Relaxed crystal structures

Ca7Cu16ZnO32 (P-4), relaxed in r2SCAN+U:
{"group": "P-4", "cell": {"a": 8.004, "c": 9.398}, "sites": [["Ca", "1a", 0, 0, 0], ["Ca", "2g", 0, 0.5, 0.4994], ["Ca", "4h", 0.2495, 0.2532, 0.2478], ["Cu", "4h", 0.1241, 0.1272, 0.6256], ["Cu", "4h", 0.128, 0.3773, 0.8752], ["Cu", "4h", 0.134, 0.6223, 0.1237], ["Cu", "4h", 0.3751, 0.3784, 0.6254], ["Zn", "1c", 0.5, 0.5, 0], ["O", "4h", 0.0381, 0.1859, 0.8002], ["O", "4h", 0.0469, 0.6809, 0.2981], ["O", "4h", 0.0618, 0.2959, 0.0488], ["O", "4h", 0.0698, 0.7913, 0.5495], ["O", "4h", 0.1819, 0.4622, 0.7002], ["O", "4h", 0.229, 0.562, 0.9533], ["O", "4h", 0.2909, 0.4325, 0.449], ["O", "4h", 0.3289, 0.541, 0.1971]]}

LiCa7Cu16O32 (P1), relaxed in r2SCAN+U:
{"group": "P1", "cell": {"a": 8.055, "b": 8.056, "c": 9.38, "alpha": 89.94, "beta": 89.95, "gamma": 90}, "sites": [["Li", "1a", 0.0065, 0.9879, -0.0017], ["Ca", "1a", 0.4999, 0.5003, 0], ["Ca", "1a", 0.4999, 0, 0.4996], ["Ca", "1a", 0.0001, 0.5004, 0.5004], ["Ca", "1a", 0.247, 0.7535, 0.2476], ["Ca", "1a", 0.7536, 0.2475, 0.2468], ["Ca", "1a", 0.7526, 0.7531, 0.753], ["Ca", "1a", 0.2468, 0.2464, 0.7527], ["Cu", "1a", 0.3727, 0.8755, 0.8749], ["Cu", "1a", 0.8756, 0.3732, 0.8762], ["Cu", "1a", 0.1243, 0.6273, 0.876], ["Cu", "1a", 0.6258, 0.1246, 0.8745], ["Cu", "1a", 0.8747, 0.8761, 0.3745], ["Cu", "1a", 0.3757, 0.3748, 0.375], ["Cu", "1a", 0.6249, 0.6256, 0.3751], ["Cu", "1a", 0.1257, 0.1247, 0.3747], ["Cu", "1a", 0.3725, 0.1244, 0.1239], ["Cu", "1a", 0.8757, 0.6276, 0.1252], ["Cu", "1a", 0.1249, 0.3747, 0.1256], ["Cu", "1a", 0.6268, 0.8758, 0.1239], ["Cu", "1a", 0.8756, 0.1256, 0.6255], ["Cu", "1a", 0.3746, 0.6246, 0.625], ["Cu", "1a", 0.6254, 0.3754, 0.6248], ["Cu", "1a", 0.124, 0.8746, 0.6255], ["O", "1a", 0.9572, 0.8202, 0.1988], ["O", "1a", 0.4588, 0.3159, 0.1996], ["O", "1a", 0.4575, 0.8171, 0.7001], ["O", "1a", 0.9597, 0.3173, 0.7008], ["O", "1a", 0.0436, 0.1819, 0.1991], ["O", "1a", 0.5416, 0.6841, 0.1999], ["O", "1a", 0.542, 0.1828, 0.6997], ["O", "1a", 0.04, 0.6825, 0.7006], ["O", "1a", 0.1797, 0.9566, 0.8015], ["O", "1a", 0.6839, 0.4583, 0.8003], ["O", "1a", 0.6827, 0.96, 0.2992], ["O", "1a", 0.1833, 0.4583, 0.3002], ["O", "1a", 0.8185, 0.043, 0.8011], ["O", "1a", 0.3157, 0.5409, 0.8002], ["O", "1a", 0.3174, 0.0404, 0.2994], ["O", "1a", 0.8174, 0.5425, 0.3], ["O", "1a", 0.9348, 0.7133, 0.9521], ["O", "1a", 0.4336, 0.2084, 0.9498], ["O", "1a", 0.4319, 0.7084, 0.4495], ["O", "1a", 0.9337, 0.2095, 0.4495], ["O", "1a", 0.0667, 0.2913, 0.952], ["O", "1a", 0.5656, 0.7923, 0.95], ["O", "1a", 0.5687, 0.2921, 0.4492], ["O", "1a", 0.0665, 0.7911, 0.4495], ["O", "1a", 0.2876, 0.9343, 0.0481], ["O", "1a", 0.7921, 0.435, 0.05], ["O", "1a", 0.7907, 0.9339, 0.5506], ["O", "1a", 0.2921, 0.4316, 0.5506], ["O", "1a", 0.7094, 0.0665, 0.048], ["O", "1a", 0.2083, 0.567, 0.0502], ["O", "1a", 0.209, 0.0666, 0.5507], ["O", "1a", 0.7083, 0.5685, 0.5507]]}

Ca7Cu16PdO32 (P2), relaxed in r2SCAN+U:
{"group": "P2", "cell": {"a": 7.979, "b": 9.467, "c": 8.019, "beta": 90.05}, "sites": [["Ca", "1a", 0, 0, 0], ["Ca", "1b", 0, 0.5033, 0.5], ["Ca", "1c", 0.5, 0.5017, 0], ["Ca", "2e", 0.2499, 0.2525, 0.7534], ["Ca", "2e", 0.2505, 0.7546, 0.2546], ["Cu", "2e", 0.1239, 0.3768, 0.1271], ["Cu", "2e", 0.126, 0.6275, 0.8761], ["Cu", "2e", 0.1304, 0.1279, 0.3768], ["Cu", "2e", 0.137, 0.8764, 0.621], ["Cu", "2e", 0.3753, 0.1243, 0.1276], ["Cu", "2e", 0.3746, 0.3776, 0.3781], ["Cu", "2e", 0.3768, 0.8755, 0.8703], ["Cu", "2e", 0.3778, 0.6243, 0.6266], ["Pd", "1d", 0.5, 0.0409, 0.5], ["O", "2e", 0.0378, 0.2024, 0.1863], ["O", "2e", 0.044, 0.7048, 0.6824], ["O", "2e", 0.0593, 0.9558, 0.2988], ["O", "2e", 0.069, 0.4537, 0.7901], ["O", "2e", 0.1828, 0.3017, 0.4638], ["O", "2e", 0.1857, 0.8006, 0.9625], ["O", "2e", 0.2085, 0.551, 0.0695], ["O", "2e", 0.2458, 0.0481, 0.5569], ["O", "2e", 0.2907, 0.5518, 0.4331], ["O", "2e", 0.2934, 0.0487, 0.934], ["O", "2e", 0.3178, 0.2997, 0.0441], ["O", "2e", 0.3271, 0.7969, 0.5419], ["O", "2e", 0.4331, 0.4497, 0.7114], ["O", "2e", 0.4373, 0.9557, 0.2282], ["O", "2e", 0.4606, 0.2004, 0.3219], ["O", "2e", 0.4625, 0.7011, 0.8185]]}

Ca7BiCu16O32 (P-4), relaxed in r2SCAN+U:
{"group": "P-4", "cell": {"a": 8.079, "c": 9.449}, "sites": [["Ca", "1a", 0, 0, 0], ["Ca", "2g", 0, 0.5, 0.4996], ["Ca", "4h", 0.248, 0.2482, 0.2522], ["Bi", "1c", 0.5, 0.5, 0], ["Cu", "4h", 0.1233, 0.3744, 0.8734], ["Cu", "4h", 0.1239, 0.626, 0.1248], ["Cu", "4h", 0.1247, 0.8751, 0.3752], ["Cu", "4h", 0.3742, 0.3759, 0.624], ["O", "4h", 0.0403, 0.1824, 0.799], ["O", "4h", 0.0407, 0.6834, 0.2996], ["O", "4h", 0.0662, 0.7906, 0.549], ["O", "4h", 0.0678, 0.2905, 0.0492], ["O", "4h", 0.1822, 0.4593, 0.6992], ["O", "4h", 0.2082, 0.5672, 0.9491], ["O", "4h", 0.2909, 0.4337, 0.4498], ["O", "4h", 0.3174, 0.5417, 0.2006]]}

Ca7Cu16NiO32 (P2), relaxed in r2SCAN+U:
{"group": "P2", "cell": {"a": 7.997, "b": 9.417, "c": 8.004, "beta": 90.1}, "sites": [["Ca", "1a", 0, 0, 0], ["Ca", "1b", 0, 0.5016, 0.5], ["Ca", "1c", 0.5, 0.5004, 0], ["Ca", "2e", 0.2511, 0.2492, 0.7525], ["Ca", "2e", 0.2512, 0.754, 0.2542], ["Cu", "2e", 0.1242, 0.3753, 0.1276], ["Cu", "2e", 0.1265, 0.6266, 0.876], ["Cu", "2e", 0.129, 0.1253, 0.3779], ["Cu", "2e", 0.1355, 0.8763, 0.6216], ["Cu", "2e", 0.3772, 0.1234, 0.1324], ["Cu", "2e", 0.3754, 0.3747, 0.3784], ["Cu", "2e", 0.377, 0.8758, 0.8716], ["Cu", "2e", 0.3768, 0.6241, 0.6255], ["Ni", "1d", 0.5, 0.0403, 0.5], ["O", "2e", 0.0385, 0.2006, 0.1865], ["O", "2e", 0.0451, 0.7035, 0.6814], ["O", "2e", 0.0605, 0.9529, 0.297], ["O", "2e", 0.0693, 0.4519, 0.7909], ["O", "2e", 0.1831, 0.2999, 0.4633], ["O", "2e", 0.1857, 0.8008, 0.9617], ["O", "2e", 0.2086, 0.5502, 0.0697], ["O", "2e", 0.2359, 0.0467, 0.5602], ["O", "2e", 0.2908, 0.5501, 0.4318], ["O", "2e", 0.295, 0.0495, 0.9372], ["O", "2e", 0.319, 0.2986, 0.0473], ["O", "2e", 0.3255, 0.7983, 0.5414], ["O", "2e", 0.433, 0.4488, 0.7099], ["O", "2e", 0.4371, 0.9533, 0.226], ["O", "2e", 0.462, 0.1973, 0.3273], ["O", "2e", 0.4609, 0.7005, 0.8181]]}

Ca7Cu16NiO32 (P2), relaxed in HSEsol:
{"group": "P2", "cell": {"a": 7.932, "b": 9.274, "c": 7.939, "beta": 90.1}, "sites": [["Ca", "1a", 0, 0, 0], ["Ca", "1b", 0, 0.5016, 0.5], ["Ca", "1c", 0.5, 0.5004, 0], ["Ca", "2e", 0.2509, 0.2492, 0.7522], ["Ca", "2e", 0.2514, 0.7539, 0.254], ["Cu", "2e", 0.1243, 0.3754, 0.1276], ["Cu", "2e", 0.1264, 0.6266, 0.8758], ["Cu", "2e", 0.1291, 0.1252, 0.3779], ["Cu", "2e", 0.1352, 0.876, 0.6214], ["Cu", "2e", 0.3774, 0.1234, 0.1318], ["Cu", "2e", 0.3756, 0.3744, 0.3783], ["Cu", "2e", 0.3767, 0.8757, 0.8721], ["Cu", "2e", 0.3765, 0.6239, 0.6253], ["Ni", "1d", 0.5, 0.0413, 0.5], ["O", "2e", 0.0405, 0.2009, 0.1876], ["O", "2e", 0.0471, 0.7033, 0.6822], ["O", "2e", 0.0598, 0.953, 0.2991], ["O", "2e", 0.0683, 0.4518, 0.7927], ["O", "2e", 0.1841, 0.2996, 0.4613], ["O", "2e", 0.1861, 0.8006, 0.9595], ["O", "2e", 0.2066, 0.5501, 0.0686], ["O", "2e", 0.2336, 0.0464, 0.5593], ["O", "2e", 0.2929, 0.5495, 0.4323], ["O", "2e", 0.297, 0.0496, 0.9377], ["O", "2e", 0.3182, 0.2987, 0.0495], ["O", "2e", 0.3238, 0.7978, 0.5427], ["O", "2e", 0.4338, 0.4486, 0.7079], ["O", "2e", 0.437, 0.9528, 0.2213], ["O", "2e", 0.4599, 0.1969, 0.3264], ["O", "2e", 0.4583, 0.7004, 0.8171]]}

Ca7Cu16NiO32 (C2), relaxed in r2SCAN+U:
{"group": "C2", "cell": {"a": 8.001, "b": 9.419, "c": 15.998, "beta": 90.06}, "sites": [["Ni", "2a", 0, 0.035, 0], ["Ca", "2b", 0, 0.0016, 0.5], ["Ca", "4c", 0.4965, -0.0013, 0.248], ["Ca", "4c", 0.7418, 0.2476, 0.1216], ["Ca", "4c", 0.2491, 0.252, 0.3726], ["Cu", "4c", 0.8737, 0.8722, 0.1804], ["Cu", "4c", 0.3738, 0.8761, 0.4374], ["Cu", "4c", 0.6241, 0.8702, 0.0612], ["Cu", "4c", 0.1227, 0.8752, 0.3103], ["Cu", "4c", 0.1202, 0.122, 0.1822], ["Cu", "4c", 0.6241, 0.1264, 0.4369], ["Cu", "4c", 0.3665, 0.1167, 0.06], ["Cu", "4c", 0.874, 0.1258, 0.3099], ["O", "4c", 0.8165, 0.2019, 0.4802], ["O", "4c", 0.3117, 0.2004, 0.2266], ["O", "4c", 0.1721, 0.1922, 0.0185], ["O", "4c", 0.6795, 0.1999, 0.2683], ["O", "4c", 0.9518, 0.7912, 0.0856], ["O", "4c", 0.4566, 0.8004, 0.3405], ["O", "4c", 0.0401, 0.8011, 0.4078], ["O", "4c", 0.5312, 0.7957, 0.156], ["O", "4c", 0.7086, 0.9516, 0.4654], ["O", "4c", 0.2052, 0.9486, 0.2129], ["O", "4c", 0.2724, 0.9465, 0.0303], ["O", "4c", 0.7926, 0.9524, 0.2773], ["O", "4c", 0.9374, 0.0418, 0.1299], ["O", "4c", 0.4311, 0.0506, 0.3944], ["O", "4c", 0.0664, 0.0503, 0.3526], ["O", "4c", 0.5623, 0.0446, 0.1017]]}

Ca7Cu16CoO32 (P1), relaxed in r2SCAN+U:
{"group": "P1", "cell": {"a": 8.013, "b": 7.992, "c": 9.404, "alpha": 90.12, "beta": 89.9, "gamma": 90.07}, "sites": [["Co", "1a", 0.0108, 0.9995, 0.0167], ["Ca", "1a", 0.5, 0.4994, 0.0002], ["Ca", "1a", 0.5, 0.0001, 0.5012], ["Ca", "1a", -0.0002, 0.4997, 0.5], ["Ca", "1a", 0.2486, 0.7471, 0.2498], ["Ca", "1a", 0.7534, 0.2505, 0.2475], ["Ca", "1a", 0.75, 0.754, 0.7533], ["Ca", "1a", 0.249, 0.2467, 0.753], ["Cu", "1a", 0.3656, 0.8774, 0.877], ["Cu", "1a", 0.8765, 0.3708, 0.8755], ["Cu", "1a", 0.1224, 0.628, 0.8759], ["Cu", "1a", 0.6324, 0.1223, 0.8755], ["Cu", "1a", 0.8754, 0.8785, 0.3749], ["Cu", "1a", 0.3762, 0.3723, 0.3749], ["Cu", "1a", 0.6247, 0.6271, 0.375], ["Cu", "1a", 0.1256, 0.1204, 0.3748], ["Cu", "1a", 0.3732, 0.1218, 0.126], ["Cu", "1a", 0.8779, 0.6339, 0.124], ["Cu", "1a", 0.1223, 0.3648, 0.1235], ["Cu", "1a", 0.6287, 0.8771, 0.1244], ["Cu", "1a", 0.8765, 0.1254, 0.6238], ["Cu", "1a", 0.3727, 0.6238, 0.6262], ["Cu", "1a", 0.6266, 0.3764, 0.6261], ["Cu", "1a", 0.1211, 0.8758, 0.6268], ["O", "1a", 0.9617, 0.8288, 0.1978], ["O", "1a", 0.4629, 0.3137, 0.2005], ["O", "1a", 0.4527, 0.8194, 0.7026], ["O", "1a", 0.9613, 0.3181, 0.7], ["O", "1a", 0.0421, 0.168, 0.1962], ["O", "1a", 0.5391, 0.6855, 0.2003], ["O", "1a", 0.5439, 0.1822, 0.7023], ["O", "1a", 0.0379, 0.6821, 0.7012], ["O", "1a", 0.1714, 0.96, 0.8044], ["O", "1a", 0.686, 0.462, 0.8007], ["O", "1a", 0.6831, 0.9626, 0.2993], ["O", "1a", 0.1812, 0.4514, 0.2982], ["O", "1a", 0.8247, 0.0424, 0.7993], ["O", "1a", 0.3136, 0.5381, 0.8007], ["O", "1a", 0.3192, 0.0368, 0.301], ["O", "1a", 0.8199, 0.5472, 0.2986], ["O", "1a", 0.939, 0.7303, 0.9544], ["O", "1a", 0.4371, 0.2034, 0.9524], ["O", "1a", 0.4308, 0.7082, 0.4513], ["O", "1a", 0.9332, 0.2089, 0.4478], ["O", "1a", 0.06, 0.2683, 0.9537], ["O", "1a", 0.561, 0.795, 0.9515], ["O", "1a", 0.5699, 0.2916, 0.4509], ["O", "1a", 0.0673, 0.7912, 0.4503], ["O", "1a", 0.2709, 0.9363, 0.0487], ["O", "1a", 0.7957, 0.438, 0.0492], ["O", "1a", 0.7894, 0.9319, 0.5504], ["O", "1a", 0.2908, 0.4301, 0.5496], ["O", "1a", 0.7305, 0.061, 0.0452], ["O", "1a", 0.2036, 0.561, 0.0492], ["O", "1a", 0.2086, 0.0679, 0.5516], ["O", "1a", 0.7091, 0.57, 0.55]]}
